Relaxed structures from a DFT study of Si at the coincidence interface of Ir(111) with N-terminated TiN(111)

They can include metastable forms and reference structures, such as a clean host or a free molecule. Learned potentials proposed many of the starting structures, and made any amorphous part.

A periodic cell (Ir93N52SiTi39), relaxed in r2SCAN with the first 42 atoms held:
185
Lattice="10.8748 0 0 -5.4374 9.4178 0 0.0246 1.0838 21.7513" pbc="T T T"
Ti 7.55 0.943 17.796
Ti -0.409 1.743 17.827
Ti 2.505 2.425 17.762
Ti 5.468 3.04 17.786
Ti 0.479 4.67 17.812
Ti 3.389 5.272 17.8
Ti 1.255 7.512 17.805
Ti 4.16 8.182 17.803
Ti -3.866 8.955 17.81
Ti -0.899 9.644 17.826
Ti 8.428 3.881 17.874
Ti 6.262 5.952 17.871
Ti -1.74 6.808 17.893
N 5.825 1.366 18.747
N 0.884 2.955 18.691
N 3.794 3.553 18.684
N -2.586 10.158 18.69
N 8.801 2.199 18.814
N 6.695 4.219 18.769
N -1.159 5.136 18.775
N 1.765 5.807 18.752
N 4.616 6.474 18.802
N -3.465 7.292 18.777
N -0.461 7.974 18.8
N 5.375 9.483 18.754
N 2.506 8.688 18.97
Ir 9.23 3.09 20.644
Ir 5.172 5.687 20.643
Ir -1.414 7.909 20.645
Ir 1.109 3.146 20.675
Ir 3.842 3.274 20.67
Ir 6.533 3.368 20.664
Ir -0.319 5.431 20.665
Ir 2.393 5.567 20.666
Ir 1.184 7.924 20.712
Ir 3.858 7.929 20.713
Ir 6.763 7.881 20.669
Ir 2.51 10.25 20.707
Ir 5.287 10.157 20.667
Ir -2.848 10.258 20.674
Ir -0.138 10.369 20.663
Ir 7.953 5.562 20.823
Ir -0.231 1.299 1.111
Ir 2.492 1.329 1.099
Ir 7.893 1.313 1.107
Ir 5.187 1.358 1.107
Ir 1.109 3.648 1.105
Ir 3.828 3.692 1.114
Ir -0.2 6.01 1.111
Ir 2.489 6.015 1.137
Ir 5.221 6.063 1.11
Ir -4.261 8.386 1.109
Ir -1.561 8.397 1.114
Ir 1.128 8.396 1.135
Ir 3.868 8.383 1.134
Ir -1.597 3.632 1.154
Ir 6.529 3.708 1.152
Ir -2.896 6.049 1.16
Ir 1.132 0.534 3.323
Ir 3.844 0.526 3.33
Ir 6.569 0.527 3.315
Ir 9.286 0.526 3.322
Ir -0.23 2.884 3.329
Ir 2.487 2.883 3.343
Ir 5.208 2.876 3.349
Ir 7.92 2.878 3.349
Ir 1.136 5.241 3.321
Ir 3.857 5.25 3.334
Ir -0.219 7.591 3.325
Ir 2.498 7.593 3.326
Ir 5.22 7.596 3.322
Ir -1.586 5.241 3.381
Ir 6.565 5.232 3.356
Ir -2.946 7.599 3.356
Ir 1.129 2.1 5.541
Ir 9.295 2.094 5.548
Ir 2.498 4.438 5.541
Ir -0.233 9.148 5.537
Ir 3.832 2.07 5.571
Ir 6.565 2.077 5.553
Ir 5.207 4.429 5.563
Ir 7.934 4.437 5.569
Ir -0.206 4.452 5.559
Ir -1.583 6.803 5.565
Ir 1.148 6.802 5.565
Ir 3.865 6.791 5.565
Ir 6.571 6.794 5.568
Ir -2.956 9.159 5.571
Ir 2.5 9.152 5.555
Ir 5.213 9.157 5.558
Ir -0.234 1.341 7.748
Ir 5.207 1.307 7.737
Ir 7.966 1.28 7.764
Ir 3.845 3.596 7.782
Ir 6.614 3.601 7.766
Ir -1.542 3.656 7.778
Ir 1.185 3.684 7.772
Ir 5.238 5.921 7.79
Ir -2.93 5.983 7.79
Ir -0.204 6.036 7.779
Ir 2.545 6.016 7.79
Ir -4.334 8.341 7.781
Ir -1.613 8.375 7.771
Ir 1.133 8.39 7.773
Ir 3.873 8.373 7.77
Ir 2.471 1.295 7.856
Ir 6.524 0.612 9.894
Ir 8.172 2.704 9.939
Ir -0.026 2.929 9.921
Ir 6.622 4.993 9.937
Ir -1.51 5.22 9.938
Ir -0.271 7.672 9.921
Ir 2.52 7.798 9.948
Ir -4.731 9.792 9.943
Ir 4.651 2.4 10.034
Ir 3.862 4.95 9.962
Ir 1.228 5.385 9.95
Ir 5.133 7.329 9.967
Ir -3.009 7.568 9.954
Si 3.094 0.556 10.106
N 5.827 1.483 11.671
N 3.794 3.664 11.66
N 2.538 8.712 11.748
N 8.742 2.184 11.78
N 0.781 2.919 11.764
N 6.673 4.425 11.846
N 4.613 6.62 11.793
N 5.421 9.477 11.791
N 2.982 0.717 11.871
N -1.298 5.11 11.908
N 1.608 5.808 11.868
N -3.314 7.311 11.916
N -0.412 7.976 11.885
Ti 2.066 4.089 12.641
Ti 1.244 1.239 12.698
Ti 7.1 2.727 12.746
Ti 4.992 4.929 12.721
Ti 0.853 9.213 12.743
Ti 4.211 1.992 12.774
Ti -0.887 3.383 12.775
Ti 7.918 5.608 12.808
Ti -0.021 6.276 12.817
Ti 2.896 7.05 12.775
Ti 5.861 7.809 12.785
Ti -2.042 8.462 12.834
Ti 3.739 9.932 12.794
N 2.505 2.451 14.049
N 7.51 0.981 14.062
N -0.426 1.721 14.072
N 5.443 3.156 14.07
N 8.357 3.883 14.113
N 0.409 4.608 14.108
N 3.356 5.329 14.053
N 6.269 6.064 14.12
N 1.254 7.515 14.1
N 4.18 8.236 14.084
N -3.779 8.966 14.122
N -0.832 9.687 14.099
N -1.685 6.784 14.161
Ti 0.821 2.928 15.246
Ti 3.778 3.655 15.241
Ti 5.863 1.416 15.278
Ti 8.746 2.176 15.299
Ti 6.674 4.33 15.298
Ti -1.27 5.09 15.333
Ti 1.716 5.813 15.279
Ti 4.61 6.568 15.294
Ti -3.367 7.26 15.342
Ti -0.387 7.971 15.326
Ti 2.515 8.704 15.292
Ti 5.396 9.468 15.288
Ti -2.519 10.155 15.275
N 1.242 1.232 16.447
N 4.177 1.932 16.436
N 2.104 4.123 16.439
N 7.115 2.647 16.491
N -0.839 3.396 16.48
N 5.02 4.834 16.471
N 7.941 5.564 16.529
N 0.014 6.297 16.497
N 2.927 7.018 16.5
N 5.829 7.746 16.497
N -2.106 8.464 16.488
N 0.842 9.18 16.509
N 3.754 9.912 16.508

A periodic cell (Ir93N52Ti39), relaxed in r2SCAN with the first 42 atoms held:
184
Lattice="10.8748 0 0 -5.4374 9.4178 0 0.0246 1.0838 21.7513" pbc="T T T"
Ti 7.55 0.943 17.796
Ti -0.409 1.743 17.827
Ti 2.505 2.425 17.762
Ti 5.468 3.04 17.786
Ti 0.479 4.67 17.812
Ti 3.389 5.272 17.8
Ti 1.255 7.512 17.805
Ti 4.16 8.182 17.803
Ti -3.866 8.955 17.81
Ti -0.899 9.644 17.826
Ti 8.428 3.881 17.874
Ti 6.262 5.952 17.871
Ti -1.74 6.808 17.893
N 5.825 1.366 18.747
N 0.884 2.955 18.691
N 3.794 3.553 18.684
N -2.586 10.158 18.69
N 8.801 2.199 18.814
N 6.695 4.219 18.769
N -1.159 5.136 18.775
N 1.765 5.807 18.752
N 4.616 6.474 18.802
N -3.465 7.292 18.777
N -0.461 7.974 18.8
N 5.375 9.483 18.754
N 2.506 8.688 18.97
Ir 9.23 3.09 20.644
Ir 5.172 5.687 20.643
Ir -1.414 7.909 20.645
Ir 1.109 3.146 20.675
Ir 3.842 3.274 20.67
Ir 6.533 3.368 20.664
Ir -0.319 5.431 20.665
Ir 2.393 5.567 20.666
Ir 1.184 7.924 20.712
Ir 3.858 7.929 20.713
Ir 6.763 7.881 20.669
Ir 2.51 10.25 20.707
Ir 5.287 10.157 20.667
Ir -2.848 10.258 20.674
Ir -0.138 10.369 20.663
Ir 7.953 5.562 20.823
Ir -0.221 1.284 1.119
Ir 2.501 1.316 1.102
Ir 5.199 1.343 1.111
Ir 7.905 1.296 1.114
Ir 1.122 3.633 1.112
Ir 3.839 3.677 1.119
Ir -0.189 5.993 1.11
Ir 2.5 6 1.139
Ir 5.232 6.049 1.11
Ir -4.251 8.373 1.113
Ir -1.55 8.386 1.118
Ir 1.138 8.383 1.136
Ir 3.877 8.367 1.136
Ir -1.587 3.615 1.155
Ir 6.543 3.692 1.158
Ir -2.884 6.036 1.159
Ir 1.15 0.506 3.327
Ir 3.864 0.498 3.342
Ir 6.584 0.502 3.327
Ir 9.303 0.499 3.33
Ir -0.207 2.852 3.348
Ir 1.158 5.211 3.329
Ir 3.875 5.223 3.34
Ir -0.199 7.566 3.332
Ir 2.515 7.567 3.329
Ir 5.236 7.569 3.325
Ir 2.508 2.851 3.351
Ir 5.227 2.851 3.351
Ir 7.941 2.851 3.354
Ir -1.555 5.217 3.371
Ir 6.587 5.207 3.36
Ir -2.925 7.573 3.361
Ir 3.871 2.038 5.578
Ir 6.596 2.046 5.56
Ir 9.319 2.048 5.569
Ir 1.161 2.052 5.571
Ir -0.181 4.406 5.56
Ir 2.532 4.39 5.56
Ir 5.24 4.394 5.566
Ir 7.968 4.406 5.566
Ir -1.555 6.767 5.57
Ir 1.171 6.76 5.562
Ir 3.887 6.752 5.566
Ir 6.599 6.762 5.563
Ir -2.927 9.124 5.578
Ir -0.208 9.12 5.57
Ir 2.522 9.113 5.564
Ir 5.231 9.117 5.561
Ir 2.499 1.234 7.82
Ir 5.221 1.215 7.799
Ir 7.991 1.224 7.772
Ir -0.193 1.264 7.799
Ir 3.901 3.53 7.814
Ir -1.508 3.6 7.779
Ir 1.222 3.624 7.791
Ir 6.646 3.57 7.757
Ir -2.899 5.945 7.777
Ir 5.253 5.904 7.77
Ir -0.175 5.974 7.774
Ir 2.571 5.955 7.791
Ir -4.291 8.321 7.801
Ir -1.598 8.339 7.808
Ir 1.152 8.33 7.782
Ir 3.894 8.321 7.767
Ir 5.387 2.689 9.927
Ir 8.141 2.712 9.927
Ir -0.02 2.859 9.926
Ir 6.655 5.035 9.948
Ir -1.48 5.173 9.94
Ir 1.248 5.313 9.949
Ir -3.011 7.485 9.94
Ir -0.273 7.597 9.907
Ir 2.565 7.627 9.935
Ir 3.883 4.896 9.993
Ir 5.163 7.319 9.958
Ir -4.625 9.746 9.969
Ir 1.17 9.843 9.975
N 5.816 1.52 11.636
N 3.735 3.791 11.729
N 2.474 8.773 11.65
N 2.907 0.8 11.831
N 8.71 2.224 11.787
N 0.746 2.955 11.779
N 4.598 6.666 11.798
N -0.42 8.011 11.847
N 5.425 9.52 11.781
N 6.664 4.505 11.886
N -1.315 5.134 11.916
N 1.588 5.853 11.859
N -3.327 7.341 11.899
Ti 4.127 2.036 12.606
Ti 1.267 1.28 12.71
Ti 7.063 2.779 12.739
Ti 2.022 4.148 12.667
Ti -2.071 8.597 12.711
Ti -0.913 3.406 12.78
Ti 4.955 4.985 12.753
Ti 7.915 5.669 12.82
Ti -0.047 6.332 12.802
Ti 2.868 7.108 12.769
Ti 5.849 7.854 12.774
Ti 0.815 9.261 12.768
Ti 3.724 9.96 12.762
N 2.487 2.493 14.05
N 7.5 1.011 14.053
N -0.448 1.748 14.079
N 5.415 3.179 14.057
N 8.337 3.905 14.12
N 0.39 4.637 14.116
N 3.334 5.384 14.07
N 6.259 6.101 14.135
N 1.232 7.55 14.086
N 4.16 8.274 14.069
N -3.786 8.993 14.106
N -0.851 9.712 14.069
N -1.695 6.811 14.162
Ti 2.924 0.76 15.247
Ti 3.768 3.67 15.229
Ti 5.842 1.453 15.252
Ti 8.721 2.186 15.293
Ti 0.797 2.948 15.256
Ti 6.678 4.373 15.309
Ti -1.271 5.102 15.335
Ti 1.7 5.845 15.281
Ti 4.596 6.602 15.295
Ti -3.369 7.298 15.328
Ti -0.407 7.982 15.315
Ti 2.497 8.731 15.287
Ti 5.375 9.498 15.278
N 1.234 1.247 16.441
N 4.169 1.953 16.428
N 2.095 4.138 16.436
N 7.099 2.662 16.486
N -0.847 3.411 16.483
N 5.011 4.853 16.465
N 7.932 5.58 16.529
N 0.001 6.315 16.498
N 2.918 7.037 16.501
N 5.825 7.769 16.492
N -2.111 8.487 16.481
N 0.827 9.198 16.497
N 3.745 9.927 16.505

A periodic cell (Ir92N52SiTi39), relaxed in r2SCAN with the first 42 atoms held:
184
Lattice="10.8748 0 0 -5.4374 9.4178 0 0.0246 1.0838 21.7513" pbc="T T T"
Ti 7.55 0.943 17.796
Ti -0.409 1.743 17.827
Ti 2.505 2.425 17.762
Ti 5.468 3.04 17.786
Ti 0.479 4.67 17.812
Ti 3.389 5.272 17.8
Ti 1.255 7.512 17.805
Ti 4.16 8.182 17.803
Ti -3.866 8.955 17.81
Ti -0.899 9.644 17.826
Ti 8.428 3.881 17.874
Ti 6.262 5.952 17.871
Ti -1.74 6.808 17.893
N 5.825 1.366 18.747
N 0.884 2.955 18.691
N 3.794 3.553 18.684
N -2.586 10.158 18.69
N 8.801 2.199 18.814
N 6.695 4.219 18.769
N -1.159 5.136 18.775
N 1.765 5.807 18.752
N 4.616 6.474 18.802
N -3.465 7.292 18.777
N -0.461 7.974 18.8
N 5.375 9.483 18.754
N 2.506 8.688 18.97
Ir 9.23 3.09 20.644
Ir 5.172 5.687 20.643
Ir -1.414 7.909 20.645
Ir 1.109 3.146 20.675
Ir 3.842 3.274 20.67
Ir 6.533 3.368 20.664
Ir -0.319 5.431 20.665
Ir 2.393 5.567 20.666
Ir 1.184 7.924 20.712
Ir 3.858 7.929 20.713
Ir 6.763 7.881 20.669
Ir 2.51 10.25 20.707
Ir 5.287 10.157 20.667
Ir -2.848 10.258 20.674
Ir -0.138 10.369 20.663
Ir 7.953 5.562 20.823
Ir -0.229 1.307 1.12
Ir 2.49 1.342 1.106
Ir 7.894 1.319 1.11
Ir 5.186 1.371 1.112
Ir 1.107 3.66 1.116
Ir 3.824 3.706 1.115
Ir 6.525 3.718 1.15
Ir -0.199 6.029 1.111
Ir 2.487 6.029 1.141
Ir 5.219 6.077 1.107
Ir -4.262 8.404 1.113
Ir -1.558 8.415 1.118
Ir 1.124 8.409 1.139
Ir 3.866 8.398 1.136
Ir -1.599 3.643 1.151
Ir -2.893 6.066 1.154
Ir 9.278 0.546 3.345
Ir 1.129 0.559 3.347
Ir 3.838 0.564 3.346
Ir 6.563 0.553 3.321
Ir -0.242 2.91 3.35
Ir 2.479 2.912 3.342
Ir 7.919 2.899 3.342
Ir 1.138 5.263 3.332
Ir 3.862 5.273 3.341
Ir 6.578 5.26 3.333
Ir -2.948 7.615 3.35
Ir 2.501 7.616 3.323
Ir 5.221 7.62 3.319
Ir 5.212 2.904 3.354
Ir -1.591 5.256 3.359
Ir -0.218 7.625 3.358
Ir -1.582 6.839 5.55
Ir 1.13 2.132 5.575
Ir 3.839 2.127 5.57
Ir 6.554 2.114 5.574
Ir 9.281 2.116 5.571
Ir -0.215 4.479 5.555
Ir 2.501 4.49 5.551
Ir 5.217 4.469 5.559
Ir 7.941 4.468 5.576
Ir 1.139 6.841 5.554
Ir 3.861 6.83 5.566
Ir 6.577 6.824 5.558
Ir -2.965 9.197 5.564
Ir -0.245 9.19 5.566
Ir 2.482 9.187 5.57
Ir 5.202 9.184 5.562
Ir -0.209 6.074 7.748
Ir -0.255 1.34 7.787
Ir 7.906 1.303 7.798
Ir 2.438 1.375 7.809
Ir 5.153 1.354 7.8
Ir 6.579 3.646 7.802
Ir -1.551 3.671 7.78
Ir 3.878 3.707 7.76
Ir 1.195 3.757 7.791
Ir -2.925 6.019 7.77
Ir 5.227 5.977 7.782
Ir 2.528 6.099 7.783
Ir -4.338 8.385 7.779
Ir -1.605 8.401 7.801
Ir 1.093 8.428 7.789
Ir 3.865 8.404 7.773
Ir 6.365 0.656 9.948
Ir 8.157 2.712 9.949
Ir 0.01 2.947 9.948
Ir 2.73 3.154 9.946
Ir 6.702 5.067 9.938
Ir -1.49 5.284 9.934
Ir 1.217 5.461 9.926
Ir -3.017 7.519 9.932
Ir 2.503 7.849 9.929
Ir 3.594 0.582 9.963
Ir 5.089 7.346 9.956
Ir -4.643 9.794 9.966
Si -0.444 7.77 10.058
N 3.718 3.623 11.662
N 4.616 6.564 11.748
N 2.531 8.675 11.749
N 5.903 1.401 11.761
N 8.746 2.158 11.774
N 0.771 2.879 11.807
N 6.658 4.396 11.801
N 1.623 5.773 11.845
N -0.374 7.892 11.833
N 5.433 9.458 11.764
N 2.978 0.666 11.865
N -1.288 5.109 11.914
N -3.31 7.271 11.898
Ti 4.226 1.931 12.604
Ti 4.939 4.851 12.632
Ti 7.086 2.689 12.714
Ti 2.058 4.063 12.692
Ti 2.913 6.998 12.718
Ti 1.267 1.174 12.754
Ti -0.888 3.369 12.763
Ti 7.906 5.579 12.803
Ti 5.849 7.761 12.762
Ti -2.043 8.431 12.826
Ti 0.885 9.164 12.789
Ti 3.76 9.911 12.786
Ti -0.003 6.229 12.874
N 5.426 3.126 14.042
N 7.531 0.954 14.073
N -0.431 1.697 14.08
N 2.507 2.418 14.058
N 8.349 3.86 14.108
N 0.411 4.575 14.118
N 3.358 5.306 14.051
N 6.268 6.04 14.106
N 1.267 7.482 14.11
N 4.187 8.209 14.071
N -3.77 8.937 14.107
N -0.823 9.646 14.092
N -1.674 6.76 14.154
Ti 3.784 3.614 15.217
Ti 5.861 1.401 15.259
Ti 8.739 2.148 15.29
Ti 0.797 2.914 15.261
Ti 6.682 4.337 15.294
Ti -1.273 5.077 15.339
Ti 1.724 5.801 15.292
Ti 4.618 6.538 15.278
Ti -3.36 7.258 15.323
Ti -0.392 7.949 15.336
Ti 2.527 8.672 15.292
Ti 5.41 9.441 15.288
Ti -2.503 10.147 15.259
N 1.243 1.212 16.445
N 4.182 1.921 16.433
N 2.109 4.104 16.437
N 7.108 2.636 16.482
N -0.842 3.382 16.485
N 5.021 4.816 16.459
N 7.934 5.548 16.528
N 0.018 6.285 16.499
N 2.937 7 16.501
N 5.832 7.731 16.492
N -2.097 8.45 16.485
N 0.845 9.169 16.502
N 3.756 9.898 16.504

A periodic cell (Ir92N52SiTi39), relaxed in r2SCAN with the first 42 atoms held:
184
Lattice="10.8748 0 0 -5.4374 9.4178 0 0.0246 1.0838 21.7513" pbc="T T T"
Ti 7.55 0.943 17.796
Ti -0.409 1.743 17.827
Ti 2.505 2.425 17.762
Ti 5.468 3.04 17.786
Ti 0.479 4.67 17.812
Ti 3.389 5.272 17.8
Ti 1.255 7.512 17.805
Ti 4.16 8.182 17.803
Ti -3.866 8.955 17.81
Ti -0.899 9.644 17.826
Ti 8.428 3.881 17.874
Ti 6.262 5.952 17.871
Ti -1.74 6.808 17.893
N 5.825 1.366 18.747
N 0.884 2.955 18.691
N 3.794 3.553 18.684
N -2.586 10.158 18.69
N 8.801 2.199 18.814
N 6.695 4.219 18.769
N -1.159 5.136 18.775
N 1.765 5.807 18.752
N 4.616 6.474 18.802
N -3.465 7.292 18.777
N -0.461 7.974 18.8
N 5.375 9.483 18.754
N 2.506 8.688 18.97
Ir 9.23 3.09 20.644
Ir 5.172 5.687 20.643
Ir -1.414 7.909 20.645
Ir 1.109 3.146 20.675
Ir 3.842 3.274 20.67
Ir 6.533 3.368 20.664
Ir -0.319 5.431 20.665
Ir 2.393 5.567 20.666
Ir 1.184 7.924 20.712
Ir 3.858 7.929 20.713
Ir 6.763 7.881 20.669
Ir 2.51 10.25 20.707
Ir 5.287 10.157 20.667
Ir -2.848 10.258 20.674
Ir -0.138 10.369 20.663
Ir 7.953 5.562 20.823
Ir -0.232 1.309 1.114
Ir 2.488 1.343 1.102
Ir 7.889 1.318 1.107
Ir 5.184 1.369 1.108
Ir -1.602 3.641 1.149
Ir 1.107 3.662 1.111
Ir 3.822 3.704 1.12
Ir 6.522 3.716 1.147
Ir -0.199 6.029 1.121
Ir 2.487 6.028 1.139
Ir 5.216 6.074 1.107
Ir -4.265 8.402 1.111
Ir -1.565 8.416 1.127
Ir 1.124 8.409 1.139
Ir 3.864 8.393 1.135
Ir -2.902 6.063 1.156
Ir 9.282 0.544 3.327
Ir 1.126 0.558 3.334
Ir 3.834 0.556 3.335
Ir 6.561 0.553 3.325
Ir -0.237 2.905 3.335
Ir 7.92 2.897 3.343
Ir 1.128 5.264 3.323
Ir 3.856 5.268 3.345
Ir 6.579 5.254 3.333
Ir 2.497 7.614 3.331
Ir 5.219 7.613 3.321
Ir 2.48 2.911 3.352
Ir 5.205 2.899 3.354
Ir -1.59 5.255 3.358
Ir -2.952 7.61 3.353
Ir -0.219 7.626 3.357
Ir 1.126 2.124 5.573
Ir 3.826 2.136 5.583
Ir 6.55 2.117 5.575
Ir 9.284 2.114 5.563
Ir -0.204 4.484 5.552
Ir 2.512 4.475 5.58
Ir 5.218 4.463 5.554
Ir 7.946 4.47 5.569
Ir -1.582 6.837 5.556
Ir 1.137 6.839 5.559
Ir 3.86 6.82 5.574
Ir 6.576 6.812 5.556
Ir -2.96 9.188 5.559
Ir -0.253 9.203 5.567
Ir 2.481 9.185 5.567
Ir 5.201 9.175 5.559
Si 3.954 3.761 7.733
Ir -0.262 1.333 7.781
Ir 2.415 1.337 7.808
Ir 7.907 1.31 7.783
Ir 5.113 1.428 7.813
Ir 6.621 3.644 7.793
Ir -1.533 3.665 7.777
Ir 1.183 3.756 7.767
Ir 5.199 5.924 7.795
Ir -2.939 6.007 7.772
Ir -0.209 6.085 7.771
Ir 2.511 6.106 7.771
Ir -4.353 8.371 7.775
Ir -1.64 8.419 7.782
Ir 3.861 8.397 7.779
Ir 1.106 8.452 7.782
Ir 2.892 3.185 9.749
Ir 6.39 0.721 9.937
Ir 0.048 2.914 9.939
Ir 6.707 5.06 9.941
Ir -1.479 5.214 9.937
Ir 1.234 5.406 9.93
Ir 5.088 7.33 9.946
Ir -3.052 7.525 9.938
Ir -0.288 7.715 9.931
Ir 2.497 7.89 9.943
Ir 3.593 0.573 9.963
Ir 8.199 2.699 9.954
Ir -4.659 9.78 9.961
N 3.734 3.608 11.643
N 4.626 6.566 11.749
N 5.916 1.408 11.765
N 8.755 2.154 11.792
N 0.765 2.873 11.816
N 6.67 4.399 11.808
N 1.653 5.759 11.841
N 2.562 8.677 11.773
N 5.436 9.46 11.775
N 2.976 0.693 11.86
N -1.295 5.087 11.913
N -3.312 7.275 11.9
N -0.375 7.928 11.904
Ti 4.242 1.942 12.612
Ti 2.083 4.043 12.649
Ti 4.952 4.851 12.622
Ti 7.097 2.69 12.714
Ti 2.933 6.993 12.73
Ti 1.275 1.181 12.75
Ti -0.883 3.361 12.775
Ti 7.908 5.585 12.817
Ti 0.005 6.231 12.798
Ti 5.855 7.764 12.765
Ti -2.026 8.442 12.796
Ti 0.901 9.16 12.772
Ti 3.774 9.909 12.799
N 5.432 3.128 14.042
N 3.366 5.302 14.046
N 7.532 0.954 14.084
N -0.427 1.698 14.089
N 2.51 2.423 14.057
N 8.352 3.86 14.115
N 0.412 4.585 14.114
N 6.269 6.043 14.107
N 1.274 7.479 14.109
N 4.193 8.207 14.08
N -3.767 8.94 14.114
N -0.823 9.654 14.099
N -1.676 6.76 14.152
Ti 3.783 3.621 15.212
Ti 5.862 1.401 15.263
Ti 8.744 2.158 15.303
Ti 0.806 2.911 15.262
Ti 6.684 4.336 15.297
Ti -1.267 5.08 15.334
Ti 1.719 5.798 15.28
Ti 4.626 6.539 15.281
Ti -3.36 7.262 15.327
Ti -0.387 7.945 15.326
Ti 2.53 8.674 15.3
Ti 5.405 9.446 15.297
Ti -2.502 10.143 15.263
N 1.246 1.218 16.447
N 4.183 1.92 16.431
N 2.111 4.106 16.435
N 7.108 2.637 16.485
N -0.839 3.386 16.485
N 5.021 4.817 16.46
N 7.939 5.551 16.526
N 0.02 6.285 16.497
N 2.935 6.999 16.498
N 5.835 7.73 16.494
N -2.096 8.452 16.485
N 0.846 9.168 16.502
N 3.757 9.898 16.509

A slab (Ir93N52SiTi39), relaxed in r2SCAN with the first 42 atoms held:
185
Lattice="10.8748 0 0 -5.4374 9.4178 0 0 0 32.82" pbc="T T F"
Ti 7.55 0.943 12.436
Ti 2.505 2.425 12.401
Ti 5.468 3.04 12.425
Ti 3.389 5.272 12.439
Ti 1.255 7.512 12.445
Ti 4.16 8.182 12.442
Ti -3.866 8.955 12.449
Ti 4.538 0.226 12.466
Ti -0.409 1.743 12.467
Ti 8.428 3.881 12.514
Ti 0.479 4.67 12.451
Ti 6.262 5.952 12.511
Ti -1.74 6.808 12.533
N 2.851 0.74 13.329
N 0.884 2.955 13.33
N 3.794 3.553 13.324
N 10.812 0.065 13.394
N 5.825 1.366 13.387
N 6.695 4.219 13.409
N -1.159 5.136 13.415
N 1.765 5.807 13.392
N 4.616 6.474 13.442
N -3.465 7.292 13.416
N -0.461 7.974 13.44
N 8.801 2.199 13.454
N 2.506 8.688 13.609
Ir -0.15 0.739 15.307
Ir 2.589 0.84 15.314
Ir 7.947 0.832 15.347
Ir 5.299 0.951 15.302
Ir -1.645 3.09 15.284
Ir 1.109 3.146 15.314
Ir 3.842 3.274 15.309
Ir 6.533 3.368 15.304
Ir -0.319 5.431 15.304
Ir 2.393 5.567 15.305
Ir 5.172 5.687 15.282
Ir -4.112 7.881 15.308
Ir -1.414 7.909 15.284
Ir 1.184 7.924 15.351
Ir 3.858 7.929 15.352
Ir -2.922 5.562 15.462
Si 7.53 0.967 5.505
N 6.018 1.4 6.404
N 8.665 2.058 6.404
N 2.47 8.854 6.402
N 2.965 0.728 6.484
N 0.816 2.896 6.482
N 3.781 3.605 6.48
N -1.266 5.036 6.498
N 1.68 5.813 6.487
N 4.58 6.546 6.491
N -3.346 7.24 6.505
N -0.001 0.009 6.55
N 6.688 4.338 6.556
N -0.41 7.957 6.554
Ti 1.294 1.224 7.25
Ti 4.232 1.921 7.2
Ti -0.869 3.34 7.215
Ti 2.095 4.102 7.226
Ti 2.916 7.044 7.214
Ti 4.989 4.857 7.259
Ti -2.922 5.566 7.283
Ti -0.002 6.228 7.271
Ti 5.871 7.722 7.275
Ti -2.102 8.444 7.273
Ti 9.311 0.452 7.473
Ti 7.078 2.769 7.478
Ti 0.755 9.084 7.47
N 4.61 0.249 8.745
N -0.433 1.706 8.745
N 2.503 2.409 8.734
N 5.44 3.121 8.75
N 3.356 5.306 8.736
N 4.165 8.21 8.75
N 7.532 0.964 8.842
N 8.373 3.85 8.765
N 0.413 4.597 8.75
N 6.273 6.046 8.789
N -1.689 6.744 8.794
N 1.27 7.489 8.753
N -3.749 8.925 8.776
Ti 10.858 0.021 9.945
Ti 2.945 0.705 9.872
Ti 0.827 2.895 9.863
Ti 3.795 3.638 9.856
Ti -1.272 5.058 9.918
Ti 1.691 5.812 9.89
Ti 4.605 6.571 9.91
Ti -3.357 7.246 9.931
Ti 5.866 1.397 9.956
Ti 8.753 2.158 9.977
Ti 6.688 4.352 9.954
Ti -0.411 7.931 9.961
Ti 2.51 8.699 9.968
N 1.247 1.22 11.082
N 4.175 1.919 11.076
N 7.113 2.645 11.139
N -0.833 3.389 11.116
N 2.103 4.11 11.065
N 5.018 4.822 11.107
N 0.018 6.278 11.129
N 2.933 6.998 11.134
N 5.84 7.727 11.13
N -2.103 8.445 11.121
N 9.206 0.478 11.157
N -2.93 5.556 11.162
N 0.831 9.159 11.155
Ir 1.196 0.067 17.504
Ir 3.901 0.079 17.517
Ir 6.591 0.082 17.528
Ir 9.327 0.063 17.526
Ir -0.203 2.393 17.505
Ir 2.517 2.42 17.495
Ir 7.92 2.409 17.498
Ir 5.214 2.455 17.503
Ir -1.569 4.727 17.541
Ir 1.135 4.745 17.504
Ir 3.849 4.79 17.509
Ir 6.553 4.805 17.538
Ir -2.876 7.148 17.546
Ir -0.175 7.113 17.514
Ir 2.507 7.117 17.531
Ir 5.239 7.161 17.499
Ir 1.157 1.636 19.725
Ir 3.874 1.645 19.742
Ir 6.592 1.644 19.716
Ir 9.31 1.632 19.722
Ir -0.209 3.985 19.728
Ir 2.511 3.986 19.735
Ir 5.236 3.995 19.744
Ir 7.95 3.987 19.732
Ir -1.567 6.342 19.748
Ir 1.159 6.337 19.734
Ir 3.872 6.349 19.734
Ir 6.589 6.344 19.732
Ir -2.919 8.692 19.741
Ir -0.188 8.706 19.741
Ir 2.52 8.697 19.721
Ir 5.24 8.699 19.714
Ir -4.276 7.919 21.947
Ir -0.208 0.851 21.95
Ir 2.514 0.858 21.963
Ir 5.244 0.85 21.958
Ir 7.957 0.85 21.954
Ir -1.568 3.201 21.957
Ir 1.165 3.203 21.955
Ir 3.876 3.198 21.971
Ir 6.582 3.209 21.953
Ir -0.198 5.547 21.962
Ir -2.921 5.558 21.961
Ir 2.515 5.567 21.967
Ir 5.237 5.561 21.972
Ir -1.562 7.909 21.976
Ir 1.166 7.918 21.963
Ir 3.88 7.906 21.953
Ir 1.135 0.063 24.147
Ir 3.893 0.067 24.145
Ir 1.176 4.782 24.148
Ir -2.924 7.128 24.139
Ir -0.19 7.138 24.143
Ir 6.61 0.075 24.16
Ir 9.315 0.07 24.175
Ir -0.235 2.402 24.189
Ir 2.533 2.428 24.16
Ir 7.954 2.418 24.179
Ir 5.23 2.464 24.197
Ir -1.578 4.755 24.152
Ir 3.881 4.779 24.199
Ir 6.543 4.77 24.197
Ir 2.552 7.105 24.193
Ir 5.208 7.091 24.191
Ir 1.177 1.598 26.3
Ir 3.847 1.602 26.305
Ir 6.619 1.666 26.286
Ir 2.387 3.914 26.294
Ir -0.225 4.026 26.299
Ir 7.926 3.956 26.29
Ir -1.548 6.343 26.325
Ir 1.115 6.335 26.303
Ir 6.709 6.414 26.292
Ir -2.913 8.708 26.327
Ir -0.166 8.717 26.328
Ir 2.557 8.703 26.285
Ir 5.193 8.692 26.289
